Na2Zn3Cd5P2As4 (Fmm2)

This crystal was derived from CsZn4PAs2 (P4/mmm; itself a constructed crystal) by replacing 62.5% of the Zn by Cd in an ordered pattern, then replacing Cs by Na.

We optimised the atoms and lattice with plane-wave HSE06 in VASP, keeping the symmetry. For comparison we relaxed it with r2SCAN (VASP) and the machine-learned potential SevenNet-0.

Computing times, on virtual CPUs of a shared Intel Xeon server
Method | k-points | One run
HSE06 (VASP) | 2×2×2 | 13 min on 16 CPUs
r2SCAN (VASP) | 5×5×5 | 4.9 min on 8 CPUs
SevenNet-0 | n/a | under 1 s on 1 CPU
One run is the wall time to compute the 16-atom cell from scratch, at fixed geometry with those k-points, plus any analysis of its bands, orbitals and charges, which differs between methods. Semilocal runs correct the energies, forces and stresses of HSE06 (VASP) for a coarse k-mesh, and a single run's time leaves them out.

A machine-learned potential finds that this structure, once disturbed, distorts and gains at least 37 meV per atom. The formation energy's elemental references include orthorhombic P. The HSE06 k-mesh is coarse, which can put its gap about 0.1 eV off.

The crystal is orthorhombic (Fmm2). Its primitive cell in extended XYZ format, in Å:
16
Lattice="-4.3396 4.2835 0 -4.3396 -4.2835 0 4.3396 0 10.1029" pbc="T T T"
P 0 -0.043 5.022
P -4.34 0.043 5.022
Cd -4.34 -2.142 3.505
Cd -4.34 2.142 3.383
Cd 0 2.142 7.046
Cd 2.17 0 6.632
Cd -2.17 0 6.632
Zn 0 -2.142 6.65
Zn -6.509 0 3.254
Zn -2.17 0 3.254
As -2.2 -2.142 1.879
As -2.139 2.142 1.879
As -1.963 -2.142 8.254
As -2.377 2.142 8.254
Na -4.34 -4.036 0.027
Na -4.34 -0.248 0.027

At 0 K, SevenNet-0 finds it unstable, with imaginary vibration at the zone centre (down to 69i cm⁻¹).

Band gap (eV): HSE06 gives 0.56, r2SCAN gives 0.41
Formation energy (eV/atom): HSE06 gives −0.203, r2SCAN gives −0.211, SevenNet-0 gives −0.162
Volume per atom (Å³): HSE06 gives 23.47, r2SCAN gives 23.22, SevenNet-0 gives 23.38
Harmonic-mean electron mass (m_e): r2SCAN gives 0.075

In HSE06 the valence edge is mainly As p and P p. PBEsol in the program GPAW disagrees on the band gap, giving 0.00 eV.